Relaxed surfaces of Sc2GaCo3 (P63/mmc)

Miller indices refer to the conventional cell with roughly a = 4.9 Å, c = 16.6 Å. A slab's termination, or an adsorbate's site, needn't be the most stable one. Unless it was free, the lattice is the bulk crystal's, which may come from another functional.

A (0001) slab (24 Co, 8 Ga and 16 Sc atoms, net moment 29.5 μB), relaxed in r2SCAN with the first 22 atoms held:
48
Lattice="4.9287 0 0 0 8.5368 0 0 0 31.4964" pbc="T T F"
Sc 2.464 1.423 12.213
Sc 0 5.691 12.213
Co 0 1.371 13.686
Co 1.277 3.583 13.686
Co 3.652 3.583 13.686
Co 2.464 5.64 13.686
Co 1.187 7.851 13.686
Co 3.741 7.851 13.686
Sc 2.464 1.423 15.159
Sc 0 5.691 15.159
Ga 0 2.846 15.748
Ga 2.464 7.114 15.748
Sc 0 0 16.342
Sc 2.464 4.268 16.342
Co 2.464 0 17.835
Co 1.232 2.134 17.835
Co 3.697 2.134 17.835
Co 0 4.268 17.835
Co 1.232 6.403 17.835
Co 3.697 6.403 17.835
Sc 0 0 19.328
Sc 2.464 4.268 19.328
Ga 0 5.699 7.526
Sc 0 0.019 8.144
Sc 2.464 4.219 8.06
Co 0 4.246 9.526
Co 1.23 6.402 9.546
Co 3.699 6.402 9.546
Co 2.464 0.044 9.577
Co 1.259 2.111 9.558
Co 3.67 2.111 9.558
Sc 2.464 4.271 11.017
Sc 0 8.534 11.067
Ga 0 2.85 11.632
Ga 2.464 7.108 11.63
Ga 2.464 1.426 19.936
Ga 0 5.689 19.899
Sc 0 2.837 20.545
Sc 2.464 7.121 20.546
Co 1.18 0.672 21.991
Co 3.749 0.672 21.991
Co 2.464 2.928 22.004
Co 1.246 4.984 21.998
Co 3.683 4.984 21.998
Co 0 7.107 21.998
Sc 2.464 7.11 23.447
Sc 0 2.866 23.485
Ga 2.464 1.412 23.973

A (0001) slab (12 Co, 4 Ga and 8 Sc atoms, net moment 14.6 μB), relaxed in r2SCAN with the first 10 atoms held:
24
Lattice="4.9287 0 0 -2.4644 4.2684 0 0 0 30.9023" pbc="T T F"
Co 0 1.371 13.092
Co -1.277 3.583 13.092
Co 1.277 3.583 13.092
Sc 2.464 1.423 14.564
Ga 0 2.846 15.154
Sc 0 0 15.748
Co 2.464 0 17.241
Co -1.232 2.134 17.241
Co 1.232 2.134 17.241
Sc 0 0 18.734
Sc 0 0 7.575
Co 2.464 0.025 8.947
Co 1.254 2.122 8.947
Co 3.675 2.122 8.947
Sc 0 0 10.453
Ga 0 2.846 11.042
Sc 2.464 1.423 11.601
Ga 2.464 1.423 19.328
Sc 0 2.846 19.961
Co 1.185 0.684 21.383
Co 3.743 0.684 21.383
Co 2.464 2.9 21.383
Sc 0 2.846 22.947
Ga 2.464 1.423 23.351

A (10-12) slab (36 Co, 12 Ga and 24 Sc atoms, net moment 44.4 μB), relaxed in r2SCAN with the first 28 atoms held:
72
Lattice="4.9287 0 0 0 18.6633 0 0 0 26.328" pbc="T T F"
Co 2.464 7.379 11.246
Sc 2.464 10.41 11.205
Co 0 16.711 11.246
Sc 2.464 4.348 11.287
Ga 0 14.204 11.556
Sc 0 8.707 11.929
Co 0 11.696 11.924
Sc 2.464 18.038 11.929
Co 1.277 2.051 12.534
Co 3.652 2.051 12.534
Sc 2.464 13.029 12.552
Ga 0 4.222 12.822
Co 1.232 6.403 13.144
Co 3.697 6.403 13.144
Co 1.232 15.735 13.144
Co 3.697 15.735 13.144
Ga 2.464 8.584 13.466
Sc 0 18.44 13.735
Co 1.187 10.755 13.753
Co 3.741 10.755 13.753
Co 2.464 1.11 14.363
Sc 2.464 4.099 14.359
Sc 0 13.431 14.359
Ga 2.464 17.265 14.731
Co 0 5.427 15.041
Sc 0 8.458 15
Co 2.464 14.758 15.041
Sc 0 2.396 15.082
Co 2.464 0.102 7.792
Ga 2.464 16.262 7.79
Sc 0 1.357 8.118
Sc 2.464 10.96 8.271
Co 2.464 13.857 8.389
Sc 0 15 8.649
Co 1.25 3.992 8.891
Co 3.679 3.992 8.891
Ga 2.464 6.272 8.932
Co 1.178 17.683 9.361
Co 3.751 17.683 9.361
Co 1.279 8.448 9.492
Co 3.65 8.448 9.492
Ga 0 10.566 9.61
Sc 2.464 1.691 9.901
Co 1.239 12.72 9.939
Co 3.689 12.72 9.939
Sc 0 6.09 10.345
Sc 2.464 15.383 10.536
Co 0 3.035 10.56
Ga 0 0.562 10.93
Ga 2.464 12.259 15.344
Co 2.464 9.796 15.731
Sc 0 16.115 15.704
Sc 2.464 6.766 15.853
Sc 0 11.107 16.343
Co 1.201 0.057 16.362
Co 3.728 0.057 16.362
Ga 2.464 2.23 16.569
Co 1.246 4.438 16.867
Co 3.683 4.438 16.867
Co 1.158 13.727 16.854
Co 3.771 13.727 16.854
Ga 0 6.554 17.401
Co 1.255 8.732 17.398
Co 3.673 8.732 17.398
Sc 2.464 16.183 17.585
Co 0 17.637 18.044
Sc 2.464 12.009 18.123
Sc 0 2.501 18.3
Ga 0 15.128 18.429
Sc 2.464 0.411 18.761
Co 2.464 3.143 18.761
Sc 2.464 5.717 18.795

A (10-13) slab (48 Co, 16 Ga and 32 Sc atoms, net moment 58.3 μB), relaxed in r2SCAN with the first 42 atoms held:
96
Lattice="4.9287 0 0 2.4644 20.9622 0 0 0 29.704" pbc="T T F"
Co 1.277 1.096 11.909
Co 3.652 1.096 11.909
Sc 2.464 9.558 12.116
Sc 2.464 14.565 12.385
Sc 4.929 7.752 12.519
Ga 4.929 3.179 12.585
Sc 2.464 19.605 12.679
Co 4.929 10.692 13.056
Ga 4.929 13.226 13.149
Co 1.232 5.266 13.297
Co 3.697 5.266 13.297
Co 4.929 15.747 13.297
Ga 4.929 18.269 13.445
Co 4.929 20.802 13.538
Sc 2.464 11.89 13.915
Ga 2.464 7.353 14.009
Sc 2.464 2.781 14.075
Sc 2.464 16.929 14.209
Sc 4.929 0.974 14.478
Co 1.187 9.436 14.685
Co 3.741 9.436 14.685
Co 4.929 3.962 14.987
Co 3.697 14.444 14.987
Co 6.161 14.444 14.987
Co 3.652 19.451 15.289
Co 6.206 19.451 15.289
Sc 4.929 6.951 15.495
Sc 4.929 11.958 15.764
Sc 2.464 5.144 15.899
Ga 2.464 0.572 15.965
Sc 4.929 16.997 16.058
Co 2.464 8.085 16.436
Ga 2.464 10.618 16.528
Co 1.232 2.659 16.676
Co 3.697 2.659 16.676
Co 2.464 13.14 16.676
Ga 2.464 15.661 16.825
Co 2.464 18.195 16.917
Sc 4.929 9.282 17.294
Ga 4.929 4.746 17.388
Sc 4.929 0.173 17.454
Sc 4.929 14.322 17.588
Sc 4.929 1.15 7.542
Co 3.793 19.812 8.432
Co 6.064 19.812 8.432
Co 1.266 3.646 8.674
Co 3.663 3.646 8.674
Sc 4.929 17.32 8.891
Ga 2.464 5.904 9.121
Sc 2.464 1.248 9.344
Sc 2.464 10.602 9.32
Ga 2.464 15.829 9.67
Co 2.464 18.35 9.903
Co 2.464 13.387 10.01
Co 1.277 7.928 10.072
Co 3.652 7.928 10.072
Ga 2.464 20.909 10.127
Co 4.929 2.45 10.162
Sc 4.929 14.399 10.44
Sc 4.929 5.47 10.471
Ga 4.929 9.983 10.57
Sc 4.929 19.548 10.846
Sc 2.464 3.647 11.127
Co 3.692 12.015 11.311
Co 6.166 12.015 11.311
Co 2.464 6.566 11.618
Co 3.709 17.05 11.574
Co 6.149 17.05 11.574
Sc 4.929 19.308 17.894
Co 1.283 6.84 18.095
Co 3.646 6.84 18.095
Co 2.464 1.324 18.337
Co 3.662 11.854 18.336
Co 6.195 11.854 18.336
Co 3.725 16.794 18.699
Co 6.133 16.794 18.699
Sc 2.464 4.294 18.844
Sc 2.464 9.409 19.187
Ga 2.464 18.884 19.293
Sc 4.929 2.481 19.36
Sc 2.464 14.186 19.46
Co 4.929 10.538 19.734
Co 4.929 5.546 19.791
Co 1.217 0.013 19.969
Co 3.711 0.013 19.969
Ga 4.929 8.075 19.999
Ga 4.929 12.981 20.186
Co 4.929 15.469 20.187
Sc 2.464 6.569 20.757
Ga 2.464 1.947 20.883
Co 1.2 4.046 21.121
Co 3.729 4.046 21.121
Sc 4.929 18.84 21.062
Sc 2.464 16.741 21.174
Co 2.464 19.376 21.623
Sc 4.929 0.962 22.084

A (10-11) slab (36 Co, 12 Ga and 24 Sc atoms, net moment 45.6 μB), relaxed in r2SCAN with the first 26 atoms held:
72
Lattice="4.9287 0 0 2.4644 17.1365 0 0 0 26.9622" pbc="T T F"
Sc 4.929 9.92 11.244
Sc 2.464 5.528 11.584
Co 2.464 11.333 11.661
Sc 4.929 1.175 11.933
Co 4.929 6.973 11.956
Sc 4.929 12.772 11.978
Co 3.697 15.542 11.956
Co 6.161 15.542 11.956
Co 2.464 2.614 12.25
Sc 2.464 8.419 12.328
Sc 4.929 4.027 12.667
Ga 2.464 0.249 13.165
Co 3.652 10.821 13.653
Co 6.206 10.821 13.653
Sc 2.464 13.564 13.651
Ga 4.929 8.64 13.854
Co 1.232 6.442 14.023
Co 3.697 6.442 14.023
Co 4.929 15.01 14.023
Ga 2.464 4.244 14.192
Co 1.187 2.063 14.392
Co 3.741 2.063 14.392
Sc 2.464 16.456 14.395
Ga 4.929 12.635 14.881
Sc 2.464 8.857 15.378
Sc 4.929 4.464 15.718
Sc 4.929 6.55 7.392
Sc 2.464 2.195 7.72
Co 4.929 12.626 7.781
Sc 2.464 13.857 7.777
Co 2.464 7.826 7.95
Co 3.751 16.505 8.034
Co 6.107 16.505 8.034
Co 4.929 3.779 8.213
Sc 4.929 9.624 8.177
Sc 2.464 5.132 8.543
Ga 4.929 1.346 8.9
Co 3.701 11.881 9.52
Co 6.157 11.881 9.52
Sc 4.929 14.574 9.515
Ga 2.464 9.73 9.658
Co 1.195 7.544 9.884
Co 3.734 7.544 9.884
Co 2.464 16.057 9.927
Ga 4.929 5.342 10.053
Sc 2.464 0.403 10.212
Co 1.288 3.125 10.216
Co 3.641 3.125 10.216
Ga 2.464 13.695 10.734
Co 4.929 10.282 15.764
Sc 2.464 0.114 16.101
Co 2.464 5.94 16.086
Sc 2.464 11.768 16.095
Co 3.721 14.458 16.131
Co 6.137 14.458 16.131
Co 4.929 1.559 16.383
Sc 4.929 7.387 16.573
Sc 2.464 3.042 17.009
Ga 2.464 16.224 17.404
Co 3.655 9.739 17.655
Co 6.202 9.739 17.655
Sc 4.929 12.259 17.861
Co 1.207 5.401 18.009
Co 3.722 5.401 18.009
Co 2.464 13.744 18.02
Ga 2.464 7.58 18.14
Co 1.285 1.022 18.3
Co 3.644 1.022 18.3
Ga 4.929 3.229 18.463
Sc 4.929 15.347 18.503
Ga 2.464 11.449 18.962
Sc 4.929 8.774 19.412

A (0001) slab (24 Co, 8 Ga and 16 Sc atoms, net moment 19.9 μB), relaxed in RPBE with the first 30 atoms held:
48
Lattice="5.0441 0 0 0 8.7367 0 0 0 31.0854" pbc="T T F"
Sc 0 0 10.964
Sc 2.522 4.368 10.964
Ga 2.522 1.456 11.51
Ga 0 5.824 11.51
Sc 0 2.912 12.04
Sc 2.522 7.281 12.04
Co 1.206 0.696 13.527
Co 3.839 0.696 13.527
Co 2.522 2.976 13.527
Co 1.317 5.064 13.527
Co 3.728 5.064 13.527
Co 0 7.345 13.527
Sc 0 2.912 15.013
Sc 2.522 7.281 15.013
Ga 2.522 1.456 15.543
Ga 0 5.824 15.543
Sc 0 0 16.089
Sc 2.522 4.368 16.089
Co 2.522 0 17.573
Co 1.261 2.184 17.573
Co 3.783 2.184 17.573
Co 0 4.368 17.573
Co 1.261 6.552 17.573
Co 3.783 6.552 17.573
Sc 0 0 19.057
Sc 2.522 4.368 19.057
Ga 0 2.912 19.603
Ga 2.522 7.281 19.603
Sc 2.522 1.456 20.133
Sc 0 5.824 20.133
Ga 2.522 7.286 7.482
Sc 0 0.018 8.029
Sc 2.522 4.389 8.075
Co 2.522 0.056 9.443
Co 1.222 2.219 9.474
Co 3.822 2.219 9.474
Co 0 4.319 9.482
Co 1.237 6.533 9.455
Co 3.807 6.533 9.455
Co 0 1.323 21.611
Co 1.34 3.696 21.606
Co 3.704 3.696 21.606
Co 2.522 5.813 21.623
Co 1.233 7.994 21.628
Co 3.811 7.994 21.628
Sc 2.522 1.402 23.037
Sc 0 5.804 23.007
Ga 0 2.891 23.527

A (0001) slab with N added as an adsorbate (24 Co, 8 Ga, 1 N and 16 Sc atoms, net moment 18.4 μB), relaxed in RPBE with the first 39 atoms held:
49
Lattice="5.0441 0 0 0 8.7367 0 0 0 31.0854" pbc="T T F"
Ga 0 2.891 6.308
Sc 2.522 1.402 6.799
Sc 0 5.804 6.828
Co 0 1.323 8.225
Co 1.34 3.696 8.229
Co 3.704 3.696 8.229
Co 2.522 5.813 8.213
Co 1.233 7.994 8.207
Co 3.811 7.994 8.207
Sc 2.522 1.456 9.703
Sc 0 5.824 9.703
Ga 0 2.912 10.232
Ga 2.522 7.281 10.232
Sc 0 0 10.778
Sc 2.522 4.368 10.778
Co 2.522 0 12.263
Co 1.261 2.184 12.263
Co 3.783 2.184 12.263
Co 0 4.368 12.263
Co 1.261 6.552 12.263
Co 3.783 6.552 12.263
Sc 0 0 13.747
Sc 2.522 4.368 13.747
Ga 2.522 1.456 14.293
Ga 0 5.824 14.293
Sc 0 2.912 14.822
Sc 2.522 7.281 14.822
Co 1.206 0.696 16.309
Co 3.839 0.696 16.309
Co 2.522 2.976 16.309
Co 1.317 5.064 16.309
Co 3.728 5.064 16.309
Co 0 7.345 16.309
Sc 0 2.912 17.796
Sc 2.522 7.281 17.796
Ga 2.522 1.456 18.325
Ga 0 5.824 18.325
Sc 0 0 18.871
Sc 2.522 4.368 18.871
Co 3.802 2.211 20.229
Co 0.141 4.385 20.338
Co 2.534 0.062 20.383
Co 1.336 2.276 20.369
Co 1.287 6.558 20.358
Co 3.816 6.561 20.371
N 4.963 2.876 21.522
Sc 0.034 0.603 21.825
Sc 3.155 4.216 21.796
Ga 2.568 7.36 22.326

A (0001) slab with N added as an adsorbate (24 Co, 8 Ga, 1 N and 16 Sc atoms, net moment 16 μB), relaxed in RPBE with the first 39 atoms held:
49
Lattice="5.0441 0 0 0 8.7367 0 0 0 31.0854" pbc="T T F"
Ga 2.522 7.286 6.232
Sc 0 0.018 6.779
Sc 2.522 4.389 6.825
Co 2.522 0.056 8.193
Co 1.222 2.219 8.224
Co 3.822 2.219 8.224
Co 0 4.319 8.232
Co 1.237 6.533 8.205
Co 3.807 6.533 8.205
Sc 0 0 9.714
Sc 2.522 4.368 9.714
Ga 2.522 1.456 10.26
Ga 0 5.824 10.26
Sc 0 2.912 10.79
Sc 2.522 7.281 10.79
Co 1.206 0.696 12.277
Co 3.839 0.696 12.277
Co 2.522 2.976 12.277
Co 1.317 5.064 12.277
Co 3.728 5.064 12.277
Co 0 7.345 12.277
Sc 0 2.912 13.763
Sc 2.522 7.281 13.763
Ga 2.522 1.456 14.293
Ga 0 5.824 14.293
Sc 0 0 14.839
Sc 2.522 4.368 14.839
Co 2.522 0 16.323
Co 1.261 2.184 16.323
Co 3.783 2.184 16.323
Co 0 4.368 16.323
Co 1.261 6.552 16.323
Co 3.783 6.552 16.323
Sc 0 0 17.807
Sc 2.522 4.368 17.807
Ga 0 2.912 18.353
Ga 2.522 7.281 18.353
Sc 2.522 1.456 18.883
Sc 0 5.824 18.883
Co 5.024 1.311 20.273
Co 1.366 3.701 20.306
Co 3.693 3.728 20.306
Co 1.177 8.008 20.254
Co 2.609 5.826 20.394
Co 3.818 7.982 20.391
N 2.388 7.369 21.506
Sc 2.499 0.96 21.801
Sc 0.525 5.964 21.782
Ga 0.002 2.839 22.142

A (0001) slab with N added as an adsorbate (24 Co, 8 Ga, 1 N and 16 Sc atoms, net moment 17.6 μB), relaxed in RPBE with the first 39 atoms held:
49
Lattice="5.0441 0 0 0 8.7367 0 0 0 31.0854" pbc="T T F"
Ga 2.522 7.286 6.232
Sc 0 0.018 6.779
Sc 2.522 4.389 6.825
Co 2.522 0.056 8.193
Co 1.222 2.219 8.224
Co 3.822 2.219 8.224
Co 0 4.319 8.232
Co 1.237 6.533 8.205
Co 3.807 6.533 8.205
Sc 0 0 9.714
Sc 2.522 4.368 9.714
Ga 2.522 1.456 10.26
Ga 0 5.824 10.26
Sc 0 2.912 10.79
Sc 2.522 7.281 10.79
Co 1.206 0.696 12.277
Co 3.839 0.696 12.277
Co 2.522 2.976 12.277
Co 1.317 5.064 12.277
Co 3.728 5.064 12.277
Co 0 7.345 12.277
Sc 0 2.912 13.763
Sc 2.522 7.281 13.763
Ga 2.522 1.456 14.293
Ga 0 5.824 14.293
Sc 0 0 14.839
Sc 2.522 4.368 14.839
Co 2.522 0 16.323
Co 1.261 2.184 16.323
Co 3.783 2.184 16.323
Co 0 4.368 16.323
Co 1.261 6.552 16.323
Co 3.783 6.552 16.323
Sc 0 0 17.807
Sc 2.522 4.368 17.807
Ga 0 2.912 18.353
Ga 2.522 7.281 18.353
Sc 2.522 1.456 18.883
Sc 0 5.824 18.883
Co 1.346 3.757 20.324
Co 3.699 3.759 20.324
Co 1.303 8.071 20.308
Co 3.742 8.07 20.309
Co 2.523 5.863 20.357
Co 5.044 1.458 20.572
N 0 8.544 21.485
Sc 2.522 1.613 21.767
Sc 0.002 6.303 21.784
Ga 0 3.269 22.3

A (0001) slab (24 Co, 8 Ga and 16 Sc atoms, net moment 19.9 μB), relaxed in RPBE with the first 39 atoms held:
48
Lattice="5.0441 0 0 0 8.7367 0 0 0 31.0854" pbc="T T F"
Ga 0 2.891 6.308
Sc 2.522 1.402 6.799
Sc 0 5.804 6.828
Co 0 1.323 8.225
Co 1.34 3.696 8.229
Co 3.704 3.696 8.229
Co 2.522 5.813 8.213
Co 1.233 7.994 8.207
Co 3.811 7.994 8.207
Sc 2.522 1.456 9.703
Sc 0 5.824 9.703
Ga 0 2.912 10.232
Ga 2.522 7.281 10.232
Sc 0 0 10.778
Sc 2.522 4.368 10.778
Co 2.522 0 12.263
Co 1.261 2.184 12.263
Co 3.783 2.184 12.263
Co 0 4.368 12.263
Co 1.261 6.552 12.263
Co 3.783 6.552 12.263
Sc 0 0 13.747
Sc 2.522 4.368 13.747
Ga 2.522 1.456 14.293
Ga 0 5.824 14.293
Sc 0 2.912 14.822
Sc 2.522 7.281 14.822
Co 1.206 0.696 16.309
Co 3.839 0.696 16.309
Co 2.522 2.976 16.309
Co 1.317 5.064 16.309
Co 3.728 5.064 16.309
Co 0 7.345 16.309
Sc 0 2.912 17.796
Sc 2.522 7.281 17.796
Ga 2.522 1.456 18.325
Ga 0 5.824 18.325
Sc 0 0 18.871
Sc 2.522 4.368 18.871
Co 2.528 0.053 20.394
Co 1.232 2.222 20.368
Co 3.827 2.213 20.362
Co 0.018 4.314 20.353
Co 1.234 6.531 20.39
Co 3.806 6.534 20.386
Sc 0.001 0.018 21.81
Sc 2.567 4.379 21.759
Ga 2.524 7.295 22.363
